Relaxed structures from a DFT study of Al on Zn's site next to a vacancy of Zn in InGaZnO4 (P2/m)

They can include metastable forms and reference structures, such as a clean host or a free molecule. Learned potentials proposed many of the starting structures, and made any amorphous part.

A periodic cell (AlGa24In24O96Zn22, charge -1), relaxed in HSE06:
167
Lattice="-9.4983 3.2922 -8.6329 -2.0037 -9.8765 8.6329 -7.7547 6.5843 8.6329" pbc="T T T"
O -11.452 4.91 -5.448
O -8.626 3.302 -5.335
In -7.642 1.618 -4.386
In -10.497 3.294 -4.286
In -10.466 0.001 -4.237
O -6.623 0.005 -3.317
O -12.398 3.278 -3.303
O -9.562 -1.685 -3.141
O -9.56 1.687 -3.147
Zn -12.445 0.001 -1.295
Zn -6.686 0.009 -1.348
Ga -3.812 1.651 -1.258
Zn -12.449 3.309 -1.304
Zn -6.702 3.285 -1.348
Zn -12.425 6.583 -1.335
Ga -9.55 -1.649 -1.214
Ga -9.543 1.663 -1.216
Ga -9.539 4.941 -1.241
Ga -15.34 8.204 -1.123
O -10.474 -3.297 -1.012
O -10.457 0.008 -1.025
O -4.696 -0.004 -1.044
O -10.46 3.309 -1.023
O -13.451 4.962 -0.993
O -7.698 -1.636 -0.902
O -7.699 1.645 -0.906
O -13.474 1.65 -0.926
O -15.254 4.854 0.825
O -15.242 8.301 0.828
O -9.54 -4.952 0.926
O -9.538 -1.645 0.939
O -3.734 -1.63 0.872
O -9.534 1.655 0.947
O -3.807 1.656 0.938
O -9.526 4.942 0.948
O -12.558 -3.305 1.049
O -12.552 -0.001 1.035
O -1.07 -0.045 0.996
O -12.526 3.296 1.037
O -12.531 6.585 1.033
O -6.77 -3.295 1.052
O -6.782 0.014 1.078
O -6.793 3.301 1.071
Ga -7.692 -4.947 1.222
Ga -13.466 -1.651 1.248
Ga -7.686 -1.644 1.238
Ga -13.467 1.661 1.226
Ga -13.477 4.951 1.22
Zn -10.562 -6.644 1.315
Zn -10.563 -3.308 1.303
Zn -4.775 -3.294 1.28
Ga -1.918 -1.685 1.338
Zn -10.563 0.008 1.329
Zn -4.798 -0.006 1.324
Ga -7.695 1.656 1.29
Zn -10.557 3.303 1.35
O -7.696 -4.944 3.174
O -1.946 -1.675 3.22
O -13.464 -1.645 3.187
O -7.693 -1.645 3.186
O -13.464 1.652 3.172
O -7.714 1.672 3.245
O -13.453 4.94 3.166
O -13.442 8.24 3.168
O -10.605 -3.297 3.293
O -4.826 -3.296 3.282
O -10.608 0.011 3.313
O -4.847 -0.012 3.319
O -16.381 3.283 3.303
O -10.577 3.296 3.347
O -7.713 4.915 3.255
O -10.599 6.577 3.317
O -4.872 3.29 3.358
O -16.403 6.585 3.391
In -15.397 4.97 4.248
In -6.758 -6.589 4.302
In -9.63 -4.95 4.301
In -3.88 -4.933 4.337
In -12.504 -3.298 4.289
In -6.749 -3.296 4.284
In -9.63 -1.653 4.292
In -3.879 -1.655 4.338
In -12.514 0 4.3
In -6.749 0.003 4.343
In -15.386 1.655 4.309
In -12.52 3.302 4.287
In -12.51 6.589 4.292
In -15.397 -1.648 4.369
In -9.637 1.649 4.383
In -3.892 1.64 4.355
In -6.761 3.289 4.441
In -9.636 4.939 4.389
O -8.666 -6.605 5.292
O -2.91 -6.584 5.328
O -14.377 -3.3 5.303
O -8.652 -3.302 5.3
O -2.9 -3.297 5.346
O -14.4 0.016 5.318
O -8.664 -0.03 5.309
O -14.422 3.318 5.295
O -5.8 -8.221 5.429
O -11.552 -4.928 5.44
O -5.81 -4.936 5.432
O -11.554 -1.652 5.426
O -5.801 -1.674 5.433
O -11.599 1.652 5.423
O -11.592 4.941 5.429
O -5.808 1.627 5.482
O -17.302 1.651 5.455
O -8.683 3.292 5.478
Zn -2.953 -6.593 7.319
Zn -8.7 -3.302 7.292
Zn -14.447 -0.007 7.313
Zn -8.701 -0.002 7.306
Zn -14.45 3.303 7.276
Zn -8.701 6.581 7.312
Ga -5.819 -4.943 7.388
Ga -5.823 -1.651 7.393
Ga -11.55 -1.65 7.37
Ga -17.313 1.637 7.407
Ga -11.536 1.655 7.37
Al -8.721 3.29 7.422
Ga -11.539 4.933 7.374
O -6.748 -0.031 7.54
O -9.658 1.736 7.457
Ga -5.847 1.661 7.507
O -6.897 3.287 7.463
O -9.66 4.843 7.464
O -6.728 -6.587 7.57
O -12.447 -3.292 7.593
O -6.728 -3.303 7.587
O -15.447 -1.664 7.629
O -18.25 0.02 7.556
O -12.44 0.004 7.571
O -12.466 3.294 7.593
O -3.979 -8.24 7.71
O -9.705 -4.944 7.691
O -3.976 -4.945 7.704
O -9.712 -1.652 7.703
O -15.461 1.659 7.698
O -8.967 3.289 9.389
O -11.483 1.634 9.497
O -5.811 -4.947 9.565
O -5.817 -1.651 9.561
O -11.543 -1.645 9.572
O -14.519 0 9.643
O -8.823 0.038 9.627
O -8.806 -3.296 9.703
Ga -3.967 -8.253 9.876
Ga -9.704 -4.941 9.94
Ga -15.468 -1.653 9.853
Ga -9.704 -1.635 9.879
Zn -12.549 0.011 9.935
Zn -6.825 -6.584 10.009
Zn -12.567 -3.293 9.959
Zn -6.822 -3.293 9.974
Zn -6.82 0.048 9.954
Ga -9.67 1.679 9.972
O -9.692 -1.629 11.824
O -12.599 0.02 11.93
O -9.699 1.668 11.855
O -6.866 -3.302 11.963
In -11.633 -1.638 12.923
In -8.754 -3.298 12.99
In -8.752 -0.003 12.984
O -10.666 -3.258 13.949
O -7.815 -4.933 14.124

A periodic cell (AlGa24In24O96Zn22, charge -1), relaxed in DD-r2SCAN (24.7% exact exchange):
167
Lattice="-9.4467 3.2725 -8.5453 -1.9887 -9.8174 8.5453 -7.7065 6.545 8.5453" pbc="T T T"
O -11.389 4.881 -5.397
O -8.58 3.285 -5.286
In -7.6 1.609 -4.351
In -10.408 0.001 -4.198
In -10.438 3.274 -4.242
O -6.59 0.005 -3.285
O -12.328 3.259 -3.266
O -9.506 -1.674 -3.111
O -9.503 1.676 -3.115
Zn -12.372 0.001 -1.275
Zn -6.647 0.008 -1.33
Zn -12.377 3.289 -1.284
Zn -6.663 3.264 -1.327
Zn -12.352 6.544 -1.313
Ga -9.495 -1.641 -1.2
Ga -3.793 1.641 -1.239
Ga -9.49 1.651 -1.201
Ga -9.487 4.911 -1.223
Ga -15.254 8.153 -1.114
O -10.413 -3.277 -1.002
O -10.396 0.006 -1.014
O -4.671 -0.004 -1.032
O -10.4 3.287 -1.011
O -13.378 4.933 -0.985
O -7.655 -1.627 -0.894
O -13.399 1.64 -0.92
O -7.656 1.633 -0.897
O -15.169 4.83 0.822
O -15.156 8.248 0.824
O -9.484 -4.923 0.917
O -9.481 -1.636 0.93
O -3.708 -1.621 0.862
O -9.478 1.645 0.937
O -3.783 1.645 0.926
O -9.471 4.912 0.935
O -12.485 -3.285 1.034
O -6.73 -3.276 1.037
O -12.48 0 1.02
O -1.064 -0.043 0.981
O -12.456 3.278 1.02
O -12.458 6.547 1.015
O -6.742 0.012 1.062
O -6.753 3.28 1.053
Ga -7.646 -4.918 1.203
Ga -13.386 -1.641 1.227
Ga -7.639 -1.635 1.218
Ga -13.388 1.652 1.207
Ga -13.399 4.925 1.199
Zn -10.504 -6.603 1.291
Zn -10.503 -3.288 1.282
Zn -4.748 -3.274 1.26
Ga -1.902 -1.674 1.316
Zn -10.504 0.007 1.305
Zn -4.771 -0.008 1.301
Ga -7.648 1.645 1.266
Zn -10.499 3.284 1.325
O -7.65 -4.915 3.138
O -7.647 -1.636 3.149
O -13.384 1.642 3.135
O -13.371 4.911 3.129
O -13.36 8.191 3.131
O -4.797 -3.276 3.244
O -1.934 -1.664 3.185
O -13.386 -1.635 3.151
O -7.668 1.662 3.205
O -7.667 4.886 3.213
O -10.543 -3.278 3.256
O -10.546 0.011 3.274
O -4.817 -0.012 3.28
O -16.287 3.26 3.263
O -10.515 3.276 3.306
O -4.843 3.27 3.318
O -16.31 6.546 3.344
O -10.537 6.538 3.277
In -12.43 -3.278 4.244
In -6.709 -3.277 4.239
In -9.573 -1.643 4.247
In -12.446 3.283 4.241
In -15.308 4.94 4.195
In -12.437 6.55 4.247
In -6.718 -6.55 4.258
In -9.573 -4.92 4.257
In -3.856 -4.904 4.293
In -15.306 -1.638 4.324
In -3.855 -1.645 4.294
In -12.44 0 4.255
In -6.709 0.002 4.296
In -15.296 1.645 4.263
In -9.58 1.639 4.333
In -3.867 1.63 4.309
In -9.579 4.91 4.339
In -6.721 3.27 4.39
O -8.615 -6.567 5.241
O -8.6 -3.282 5.249
O -14.337 3.3 5.241
O -2.892 -6.546 5.276
O -14.293 -3.28 5.252
O -2.882 -3.277 5.294
O -14.315 0.017 5.265
O -8.612 -0.029 5.257
O -5.765 -8.173 5.376
O -11.484 -4.898 5.388
O -5.775 -4.906 5.38
O -5.767 -1.664 5.38
O -11.487 -1.641 5.372
O -17.2 1.641 5.399
O -11.53 1.642 5.368
O -5.773 1.617 5.426
O -8.631 3.273 5.418
O -11.523 4.912 5.375
Zn -8.645 -3.282 7.226
Zn -14.359 -0.006 7.245
Zn -8.648 -0.001 7.238
Zn -14.361 3.284 7.207
Zn -8.648 6.542 7.243
Zn -2.931 -6.554 7.251
Ga -5.785 -4.913 7.318
Ga -11.484 -1.639 7.3
Ga -5.788 -1.639 7.322
Ga -17.212 1.626 7.334
Ga -11.468 1.646 7.299
Al -8.666 3.27 7.344
Ga -11.47 4.904 7.303
O -9.601 1.726 7.383
Ga -5.813 1.654 7.429
O -6.852 3.268 7.382
O -9.603 4.815 7.39
O -6.686 -6.547 7.496
O -12.372 -3.272 7.518
O -6.685 -3.282 7.513
O -15.359 -1.653 7.549
O -18.141 0.018 7.482
O -12.366 0.004 7.496
O -6.706 -0.029 7.466
O -12.391 3.274 7.517
O -3.954 -8.19 7.629
O -9.647 -4.915 7.614
O -3.951 -4.916 7.624
O -9.656 -1.642 7.622
O -15.371 1.65 7.617
O -8.905 3.27 9.297
O -11.409 1.626 9.4
O -5.772 -4.917 9.466
O -11.472 -1.634 9.473
O -5.779 -1.639 9.462
O -14.433 -0.001 9.54
O -8.77 0.037 9.523
O -8.752 -3.275 9.597
Ga -15.375 -1.644 9.745
Ga -3.939 -8.203 9.768
Ga -9.642 -4.912 9.825
Zn -12.492 -3.273 9.847
Ga -9.643 -1.626 9.769
Zn -12.475 0.013 9.825
Zn -6.781 0.048 9.841
Zn -6.783 -6.545 9.895
Zn -6.78 -3.273 9.861
Ga -9.606 1.669 9.863
O -9.631 -1.619 11.698
O -9.639 1.657 11.732
O -6.821 -3.283 11.835
O -12.523 0.021 11.804
In -11.562 -1.628 12.789
In -8.699 -3.277 12.852
In -8.697 -0.003 12.851
O -10.599 -3.239 13.808
O -7.765 -4.902 13.979

A periodic cell (AlGa24In24O96Zn22, charge -1), relaxed in r2SCAN:
167
Lattice="-9.5138 3.2959 -8.5977 -2.0024 -9.8877 8.5977 -7.7605 6.5918 8.5977" pbc="T T T"
O -11.47 4.916 -5.433
O -8.642 3.309 -5.327
In -7.655 1.619 -4.378
In -10.512 3.298 -4.268
In -10.48 0 -4.223
O -6.638 0.005 -3.299
O -12.416 3.284 -3.278
O -9.571 -1.687 -3.127
O -9.568 1.688 -3.131
Zn -12.459 0.001 -1.28
Zn -6.694 0.008 -1.336
Zn -12.465 3.313 -1.288
Zn -6.711 3.287 -1.333
Zn -12.44 6.591 -1.318
Ga -9.563 -1.653 -1.204
Ga -9.558 1.663 -1.204
Ga -3.821 1.653 -1.242
Ga -9.555 4.946 -1.226
Ga -15.363 8.21 -1.12
O -10.492 -3.302 -1.003
O -10.475 0.006 -1.015
O -4.709 -0.005 -1.032
O -10.479 3.311 -1.012
O -13.47 4.968 -0.984
O -7.705 -1.638 -0.898
O -7.707 1.645 -0.899
O -13.491 1.652 -0.924
O -15.283 4.874 0.831
O -15.271 8.297 0.833
O -9.552 -4.96 0.92
O -9.55 -1.649 0.932
O -3.736 -1.633 0.867
O -9.548 1.657 0.94
O -3.813 1.657 0.929
O -9.541 4.948 0.938
O -12.567 -3.309 1.035
O -6.771 -3.299 1.038
O -12.562 -0.001 1.021
O -1.066 -0.045 0.981
O -12.54 3.301 1.021
O -12.541 6.593 1.018
O -6.783 0.012 1.063
O -6.794 3.303 1.053
Ga -7.698 -4.952 1.207
Ga -13.479 -1.653 1.23
Ga -7.691 -1.647 1.222
Ga -13.482 1.663 1.211
Ga -13.495 4.959 1.2
Zn -10.576 -6.653 1.295
Zn -10.576 -3.313 1.286
Zn -4.78 -3.298 1.265
Ga -1.914 -1.687 1.322
Zn -10.577 0.007 1.309
Zn -4.803 -0.009 1.306
Ga -7.701 1.656 1.269
Zn -10.573 3.307 1.329
O -13.467 4.947 3.144
O -13.456 8.251 3.146
O -7.705 -4.95 3.155
O -1.947 -1.675 3.204
O -13.481 -1.647 3.167
O -7.701 -1.647 3.166
O -13.479 1.652 3.152
O -7.721 1.674 3.221
O -7.721 4.921 3.228
O -10.617 -3.301 3.269
O -4.83 -3.299 3.258
O -10.62 0.011 3.287
O -4.851 -0.012 3.293
O -16.402 3.283 3.276
O -10.59 3.3 3.317
O -4.877 3.293 3.331
O -16.426 6.592 3.348
O -10.611 6.584 3.29
In -15.417 4.976 4.221
In -6.766 -6.597 4.285
In -9.64 -4.956 4.282
In -3.883 -4.939 4.319
In -12.518 -3.302 4.271
In -6.756 -3.301 4.265
In -9.641 -1.655 4.274
In -3.882 -1.657 4.321
In -15.413 -1.65 4.348
In -12.528 0 4.282
In -6.756 0.002 4.321
In -3.894 1.642 4.333
In -15.404 1.657 4.29
In -12.535 3.306 4.266
In -12.525 6.597 4.271
In -9.647 1.651 4.357
In -6.769 3.293 4.416
In -9.646 4.945 4.364
O -8.678 -6.615 5.279
O -2.912 -6.593 5.316
O -14.394 -3.303 5.292
O -8.661 -3.306 5.289
O -2.901 -3.301 5.334
O -14.416 0.016 5.305
O -8.673 -0.029 5.296
O -14.438 3.324 5.279
O -5.806 -8.232 5.413
O -11.563 -4.933 5.425
O -5.816 -4.941 5.416
O -11.567 -1.653 5.409
O -5.808 -1.675 5.416
O -17.322 1.651 5.435
O -11.611 1.655 5.404
O -11.604 4.948 5.41
O -5.812 1.629 5.463
O -8.694 3.296 5.455
Zn -2.952 -6.601 7.299
Zn -8.707 -3.305 7.273
Zn -14.461 -0.006 7.293
Zn -8.71 -0.001 7.286
Ga -11.548 1.657 7.347
Zn -14.461 3.307 7.254
Zn -8.71 6.588 7.291
Ga -5.827 -4.949 7.367
Ga -11.566 -1.651 7.351
Ga -5.831 -1.65 7.371
Ga -17.334 1.636 7.383
O -9.666 1.738 7.432
Al -8.727 3.294 7.392
O -6.904 3.291 7.427
O -9.667 4.85 7.439
Ga -11.55 4.939 7.351
O -6.74 -6.594 7.548
O -18.274 0.017 7.534
O -12.458 0.005 7.547
O -6.758 -0.028 7.518
Ga -5.855 1.667 7.475
O -12.465 -3.295 7.569
O -6.738 -3.305 7.565
O -15.464 -1.665 7.602
O -12.482 3.298 7.569
O -3.979 -8.249 7.678
O -9.712 -4.95 7.667
O -3.976 -4.951 7.674
O -9.72 -1.654 7.671
O -15.476 1.662 7.665
O -8.957 3.293 9.353
O -5.816 -4.953 9.521
O -5.822 -1.65 9.517
O -11.556 -1.645 9.527
O -11.491 1.637 9.457
O -14.529 -0.001 9.592
O -8.826 0.039 9.575
O -8.808 -3.298 9.651
Ga -3.965 -8.262 9.824
Ga -15.484 -1.655 9.798
Ga -9.71 -1.636 9.825
Ga -9.708 -4.947 9.878
Zn -12.58 -3.296 9.904
Zn -6.827 -3.296 9.918
Zn -12.563 0.013 9.883
Zn -6.826 0.05 9.898
Ga -9.672 1.681 9.92
Zn -6.831 -6.592 9.952
O -9.699 -1.63 11.766
O -9.706 1.669 11.803
O -6.867 -3.306 11.9
O -12.611 0.021 11.87
In -8.761 -3.301 12.929
In -11.643 -1.64 12.869
In -8.758 -0.003 12.929
O -10.673 -3.262 13.9
O -7.818 -4.936 14.069
